Relaxed structures from a DFT study of Ti(NH3)Br2 adsorbed on N/Ti-terminated TiN(100)

They can include metastable forms and reference structures, such as a clean host or a free molecule. Learned potentials proposed many of the starting structures, and made any amorphous part.

A slab (Br2H3N49Ti49), relaxed in rev-vdW-DF2 with the first 48 atoms held:
103
Lattice="10.7848 0 0 -4.148 9.9552 0 0 0 25" pbc="T T F"
N 0.01 0 6
Ti 2.084 0.415 6
N 4.158 0.83 6
Ti 6.232 1.244 6
N 8.306 1.659 6
Ti -0.405 2.074 6
N 1.669 2.489 6
Ti 3.743 2.904 6
N 5.817 3.318 6
Ti 7.891 3.733 6
N -0.82 4.148 6
Ti 1.254 4.563 6
N 3.328 4.978 6
Ti 5.402 5.392 6
N 7.476 5.807 6
Ti -1.234 6.222 6
N 0.84 6.637 6
Ti 2.914 7.052 6
N 4.988 7.466 6
Ti 7.062 7.881 6
N -1.649 8.296 6
Ti 0.425 8.711 6
N 2.499 9.126 6
Ti 4.573 9.54 6
Ti 0.01 0 8.115
N 2.084 0.415 8.115
Ti 4.158 0.83 8.115
N 6.232 1.244 8.115
Ti 8.306 1.659 8.115
N -0.405 2.074 8.115
Ti 1.669 2.489 8.115
N 3.743 2.904 8.115
Ti 5.817 3.318 8.115
N 7.891 3.733 8.115
Ti -0.82 4.148 8.115
N 1.254 4.563 8.115
Ti 3.328 4.978 8.115
N 5.402 5.392 8.115
Ti 7.476 5.807 8.115
N -1.234 6.222 8.115
Ti 0.84 6.637 8.115
N 2.914 7.052 8.115
Ti 4.988 7.466 8.115
N 7.062 7.881 8.115
Ti -1.649 8.296 8.115
N 0.425 8.711 8.115
Ti 2.499 9.126 8.115
N 4.573 9.54 8.115
N 0.009 0.006 10.25
Ti 2.06 0.423 10.225
N 4.156 0.828 10.239
Ti 6.241 1.248 10.213
N 8.31 1.66 10.246
Ti 3.735 2.902 10.219
N 5.818 3.32 10.242
Ti 7.914 3.714 10.233
N -0.821 4.142 10.25
Ti 1.238 4.553 10.224
N 3.327 4.978 10.238
Ti 5.405 5.389 10.21
N 7.476 5.806 10.239
Ti -1.233 6.202 10.221
N 0.84 6.638 10.237
Ti 2.913 7.05 10.21
N 4.987 7.467 10.238
Ti 7.058 7.902 10.221
N -1.649 8.294 10.238
Ti 0.421 8.713 10.21
N 2.499 9.125 10.241
Ti 4.587 9.561 10.233
N 1.663 2.488 10.257
Ti -0.412 2.072 10.356
Ti 4.161 0.814 12.229
Ti 5.799 3.333 12.233
Ti 3.329 4.996 12.229
Ti 7.461 5.809 12.226
Ti 0.852 6.647 12.228
Ti 4.975 7.461 12.229
Ti -1.633 8.288 12.225
Ti 2.49 9.103 12.23
Ti 8.208 1.638 12.304
Ti 1.75 2.509 12.271
Ti -0.82 4.23 12.322
N -1.239 6.249 12.349
N 7.065 7.854 12.347
Ti -4.108 9.881 12.322
N 2.103 0.412 12.361
N 6.213 1.238 12.401
N 3.747 2.907 12.39
N 7.866 3.746 12.37
N 1.272 4.577 12.362
N 5.399 5.393 12.379
N 2.913 7.052 12.383
N 0.425 8.71 12.38
N 4.555 9.516 12.37
N -0.414 2.073 12.458
Ti -0.77 2.003 14.363
Br -0.78 4.391 15.102
Br -4.013 9.747 15.102
H 7.985 0.752 15.805
H 7.661 2.375 15.821
N 8.406 1.679 15.915
H 8.77 1.742 16.875

A slab (Br2H3N49Ti49), relaxed in rev-vdW-DF2 with the first 48 atoms held:
103
Lattice="10.7848 0 0 -4.148 9.9552 0 0 0 25" pbc="T T F"
N 0.01 0 6
Ti 2.084 0.415 6
N 4.158 0.83 6
Ti 6.232 1.244 6
N 8.306 1.659 6
Ti -0.405 2.074 6
N 1.669 2.489 6
Ti 3.743 2.904 6
N 5.817 3.318 6
Ti 7.891 3.733 6
N -0.82 4.148 6
Ti 1.254 4.563 6
N 3.328 4.978 6
Ti 5.402 5.392 6
N 7.476 5.807 6
Ti -1.234 6.222 6
N 0.84 6.637 6
Ti 2.914 7.052 6
N 4.988 7.466 6
Ti 7.062 7.881 6
N -1.649 8.296 6
Ti 0.425 8.711 6
N 2.499 9.126 6
Ti 4.573 9.54 6
Ti 0.01 0 8.115
N 2.084 0.415 8.115
Ti 4.158 0.83 8.115
N 6.232 1.244 8.115
Ti 8.306 1.659 8.115
N -0.405 2.074 8.115
Ti 1.669 2.489 8.115
N 3.743 2.904 8.115
Ti 5.817 3.318 8.115
N 7.891 3.733 8.115
Ti -0.82 4.148 8.115
N 1.254 4.563 8.115
Ti 3.328 4.978 8.115
N 5.402 5.392 8.115
Ti 7.476 5.807 8.115
N -1.234 6.222 8.115
Ti 0.84 6.637 8.115
N 2.914 7.052 8.115
Ti 4.988 7.466 8.115
N 7.062 7.881 8.115
Ti -1.649 8.296 8.115
N 0.425 8.711 8.115
Ti 2.499 9.126 8.115
N 4.573 9.54 8.115
Ti 2.08 0.417 10.21
N 4.159 0.829 10.241
Ti 6.246 1.265 10.233
N 8.305 1.665 10.25
Ti -0.429 2.082 10.225
N 1.667 2.487 10.239
Ti 3.752 2.907 10.213
N 5.821 3.319 10.245
Ti 1.247 4.561 10.219
N 3.329 4.979 10.242
Ti 5.425 5.373 10.233
N 7.475 5.801 10.25
Ti -1.251 6.212 10.224
N 0.839 6.637 10.238
Ti 2.917 7.048 10.21
N 4.987 7.465 10.239
Ti 7.063 7.861 10.221
N -1.649 8.297 10.237
Ti 0.425 8.71 10.21
N 2.498 9.126 10.238
Ti 4.57 9.562 10.221
N -4.138 9.954 10.238
N -0.825 4.147 10.257
Ti 7.884 3.731 10.355
Ti 4.149 0.807 12.23
Ti 1.672 2.473 12.23
Ti 3.311 4.993 12.232
Ti 0.841 6.655 12.229
Ti 4.972 7.468 12.226
Ti -1.637 8.306 12.228
Ti 2.486 9.12 12.229
Ti -4.122 9.947 12.225
Ti 8.336 1.585 12.322
Ti 5.719 3.297 12.303
Ti -0.739 4.168 12.271
Ti 7.476 5.889 12.322
N 7.057 7.908 12.348
N 4.576 9.513 12.347
N 2.084 0.414 12.38
N 6.214 1.22 12.37
N -0.386 2.072 12.361
N 3.725 2.898 12.401
N 1.258 4.566 12.39
N 5.377 5.405 12.369
N -1.217 6.236 12.362
N 2.91 7.053 12.379
N 0.424 8.711 12.383
N 7.882 3.732 12.459
Ti 7.524 3.661 14.362
Br 8.432 1.453 15.102
Br 7.512 6.049 15.101
H 5.496 2.405 15.805
H 5.151 4.024 15.78
N 5.904 3.339 15.901
H 6.251 3.429 16.866

A slab (Br2H3N49Ti49, net moment 1.8 μB), relaxed in rev-vdW-DF2 with the first 48 atoms held:
103
Lattice="10.7848 0 0 -4.148 9.9552 0 0 0 25" pbc="T T F"
N 0.01 0 6
Ti 2.084 0.415 6
N 4.158 0.83 6
Ti 6.232 1.244 6
N 8.306 1.659 6
Ti -0.405 2.074 6
N 1.669 2.489 6
Ti 3.743 2.904 6
N 5.817 3.318 6
Ti 7.891 3.733 6
N -0.82 4.148 6
Ti 1.254 4.563 6
N 3.328 4.978 6
Ti 5.402 5.392 6
N 7.476 5.807 6
Ti -1.234 6.222 6
N 0.84 6.637 6
Ti 2.914 7.052 6
N 4.988 7.466 6
Ti 7.062 7.881 6
N -1.649 8.296 6
Ti 0.425 8.711 6
N 2.499 9.126 6
Ti 4.573 9.54 6
Ti 0.01 0 8.115
N 2.084 0.415 8.115
Ti 4.158 0.83 8.115
N 6.232 1.244 8.115
Ti 8.306 1.659 8.115
N -0.405 2.074 8.115
Ti 1.669 2.489 8.115
N 3.743 2.904 8.115
Ti 5.817 3.318 8.115
N 7.891 3.733 8.115
Ti -0.82 4.148 8.115
N 1.254 4.563 8.115
Ti 3.328 4.978 8.115
N 5.402 5.392 8.115
Ti 7.476 5.807 8.115
N -1.234 6.222 8.115
Ti 0.84 6.637 8.115
N 2.914 7.052 8.115
Ti 4.988 7.466 8.115
N 7.062 7.881 8.115
Ti -1.649 8.296 8.115
N 0.425 8.711 8.115
Ti 2.499 9.126 8.115
N 4.573 9.54 8.115
Ti 2.059 0.431 10.245
N 4.153 0.829 10.243
Ti 6.236 1.247 10.213
N 8.312 1.661 10.249
Ti 3.722 2.897 10.227
N 5.815 3.319 10.24
Ti 7.91 3.72 10.222
N -0.819 4.142 10.249
Ti 1.246 4.547 10.22
N 3.329 4.98 10.238
Ti 5.406 5.39 10.209
N 7.475 5.809 10.24
Ti -1.236 6.217 10.213
N 0.838 6.639 10.238
Ti 2.911 7.053 10.21
N 4.986 7.465 10.238
Ti 7.059 7.904 10.227
N -1.651 8.301 10.243
Ti 0.417 8.716 10.21
N 2.496 9.126 10.238
Ti 4.585 9.554 10.22
N 0.009 0.003 10.253
Ti -0.392 2.065 10.346
N 1.666 2.488 10.253
Ti 4.166 0.816 12.236
Ti 5.804 3.331 12.228
Ti 3.331 4.998 12.23
Ti 7.46 5.815 12.228
Ti 0.852 6.649 12.227
Ti 4.969 7.456 12.23
Ti -1.634 8.294 12.236
Ti 2.492 9.109 12.227
Ti 8.223 1.638 12.269
Ti 1.755 2.527 12.329
Ti -0.832 4.232 12.269
N 1.26 4.591 12.34
N 4.548 9.525 12.34
Ti 6.645 9.861 12.329
N 2.098 0.405 12.381
N 6.225 1.24 12.388
N -0.398 2.069 12.434
N 3.777 2.914 12.356
N 7.879 3.741 12.414
N 5.4 5.394 12.378
N -1.233 6.23 12.388
N 2.91 7.054 12.383
N 7.065 7.846 12.356
N 0.424 8.712 12.378
Ti -0.405 2.073 14.355
H 8.187 3.533 14.977
Br 1.828 2.918 15.128
Br 6.311 9.643 15.128
N 8.847 3.093 15.631
H 8.311 2.456 16.23
H -1.557 3.833 16.231
